Relaxed crystal structures

CuTaW3O12 (P-1), relaxed in HSE06:
{"group": "P-1", "cell": {"a": 7.531, "b": 7.58, "c": 7.512, "alpha": 89.79, "beta": 90.05, "gamma": 89.84}, "sites": [["Cu", "1b", 0, 0, 0.5], ["Cu", "1e", 0.5, 0.5, 0], ["Ta", "2i", 0.261, 0.2714, 0.2611], ["W", "2i", 0.7686, 0.2768, 0.2284], ["W", "2i", 0.2788, 0.7621, 0.2701], ["W", "2i", 0.2298, 0.2179, 0.7567], ["O", "2i", -0.0041, 0.2086, 0.2962], ["O", "2i", 0.0024, 0.8093, 0.3016], ["O", "2i", 0.2929, -0.0013, 0.2472], ["O", "2i", 0.2897, -0.0083, 0.7596], ["O", "2i", 0.2079, 0.2496, -0.0054], ["O", "2i", 0.795, 0.2507, -0.0058], ["O", "2i", 0.4911, 0.6916, 0.8016], ["O", "2i", 0.4958, 0.2901, 0.7934], ["O", "2i", 0.7901, 0.486, 0.7435], ["O", "2i", 0.8009, 0.5061, 0.2514], ["O", "2i", 0.7067, 0.7465, 0.49], ["O", "2i", 0.2964, 0.7498, 0.5067]]}

CsTaW3O12 (R-3), relaxed in HSE06:
{"group": "R-3", "cell": {"a": 7.344, "c": 35.403}, "sites": [["Cs", "6c", 0, 0, 0.1887], ["Ta", "3a", 0, 0, 0], ["Ta", "3b", 0, 0, 0.5], ["W", "18f", 0.1989, 0.8651, 0.0828], ["O", "18f", 0.1176, 0.8708, 0.0336], ["O", "18f", 0.2477, 0.1236, 0.0942], ["O", "18f", 0.2012, 0.7858, 0.134], ["O", "18f", 0.0856, 0.5439, 0.074]]}

NaTaW3O12 (R-3c), relaxed in HSE06:
{"group": "R-3c", "cell": {"a": 7.328, "c": 35.33}, "sites": [["Na", "6a", 0, 0, 0.25], ["Ta", "6b", 0, 0, 0], ["W", "18e", 0.4683, 0, 0.25], ["O", "36f", 0.0796, 0.5392, 0.0732], ["O", "36f", 0.0857, 0.5352, 0.7002]]}

KTaW3O12 (R-3), relaxed in HSE06:
{"group": "R-3", "cell": {"a": 7.331, "c": 35.318}, "sites": [["K", "6c", 0, 0, 0.2033], ["Ta", "3a", 0, 0, 0], ["Ta", "3b", 0, 0, 0.5], ["W", "18f", 0.1984, 0.8651, 0.0831], ["O", "18f", 0.1166, 0.87, 0.0337], ["O", "18f", 0.2509, 0.1256, 0.0944], ["O", "18f", 0.1999, 0.7851, 0.1341], ["O", "18f", 0.0847, 0.5432, 0.0742]]}

NaTaW2MoO12 (C2/c), relaxed in HSE06:
{"group": "C2/c", "cell": {"a": 12.933, "b": 7.272, "c": 12.516, "beta": 110.97}, "sites": [["Na", "4e", 0, 0.2674, 0.25], ["Ta", "4c", 0.25, 0.25, 0], ["Mo", "4e", 0, 0.7972, 0.25], ["W", "8f", 0.231, 0.5062, 0.7473], ["O", "8f", 0.0918, 0.5571, 0.2159], ["O", "8f", 0.09, 0.9488, 0.2186], ["O", "8f", 0.7788, 0.2521, 0.2204], ["O", "8f", 0.7172, 0.569, 0.1002], ["O", "8f", 0.2265, 0.4419, 0.0996], ["O", "8f", 0.4063, 0.2408, 0.1038]]}

NaTaW3O12 (C2/c), relaxed in HSE06:
{"group": "C2/c", "cell": {"a": 12.703, "b": 7.386, "c": 12.463, "beta": 109.82}, "sites": [["Na", "4e", 0, 0.302, 0.25], ["Ta", "4c", 0.25, 0.25, 0], ["W", "4e", 0, 0.7979, 0.25], ["W", "8f", 0.2399, 0.4561, 0.7401], ["O", "8f", 0.0937, 0.5812, 0.2149], ["O", "8f", 0.0937, 0.9561, 0.2215], ["O", "8f", 0.7819, 0.266, 0.217], ["O", "8f", 0.7202, 0.5707, 0.102], ["O", "8f", 0.2233, 0.4401, 0.0996], ["O", "8f", 0.4074, 0.2517, 0.101]]}

NaTaW3O12 (C2/c), relaxed in SCAN:
{"group": "C2/c", "cell": {"a": 12.69, "b": 7.318, "c": 12.489, "beta": 109.83}, "sites": [["Na", "4d", 0.25, 0.25, 0.5], ["Ta", "4c", 0.25, 0.25, 0], ["W", "4e", 0, 0.79, 0.25], ["W", "8f", 0.2322, 0.5142, 0.7486], ["O", "8f", 0.0941, 0.5685, 0.2189], ["O", "8f", 0.096, 0.9416, 0.2199], ["O", "8f", 0.7812, 0.2502, 0.2183], ["O", "8f", 0.7196, 0.5618, 0.0982], ["O", "8f", 0.2234, 0.4467, 0.0963], ["O", "8f", 0.4066, 0.2467, 0.0997]]}

NaTaW3O12 (C2), relaxed in HSE06:
{"group": "C2", "cell": {"a": 12.864, "b": 7.378, "c": 15.365, "beta": 90.07}, "sites": [["Na", "2b", 0, 0.0289, 0.5], ["Na", "4c", 0.0195, -0.0237, 0.2154], ["Ta", "2b", 0, 0.5121, 0.5], ["Ta", "4c", 0.2459, 0.752, 0.2634], ["W", "2a", 0, 0.469, 0], ["W", "4c", 0.2358, 0.7621, 0.0122], ["W", "4c", 0.2503, 0.7725, 0.5127], ["W", "4c", 0.0065, 0.481, 0.2503], ["W", "4c", 0.2621, 0.2476, 0.2367], ["O", "4c", 0.2138, 0.0036, 0.0063], ["O", "4c", 0.1077, 0.3147, 0.9996], ["O", "4c", 0.1053, 0.682, 1.0001], ["O", "4c", 0.2111, 0.0054, 0.5077], ["O", "4c", 0.1071, 0.3115, 0.4968], ["O", "4c", 0.1079, 0.6898, 0.502], ["O", "4c", 0.2084, 0.0091, 0.2443], ["O", "4c", 0.1056, 0.3116, 0.247], ["O", "4c", 0.1, 0.6848, 0.2478], ["O", "4c", 0.7861, 0.9941, 0.2561], ["O", "4c", 0.8955, 0.3204, 0.2473], ["O", "4c", 0.896, 0.6862, 0.2446], ["O", "4c", 0.0008, 0.4978, 0.1223], ["O", "4c", 0.2497, 0.7397, 0.1253], ["O", "4c", 0.2516, 0.2632, 0.1223], ["O", "4c", 0.9998, 0.4992, 0.3702], ["O", "4c", 0.2473, 0.7651, 0.3817], ["O", "4c", 0.2498, 0.24, 0.3725]]}
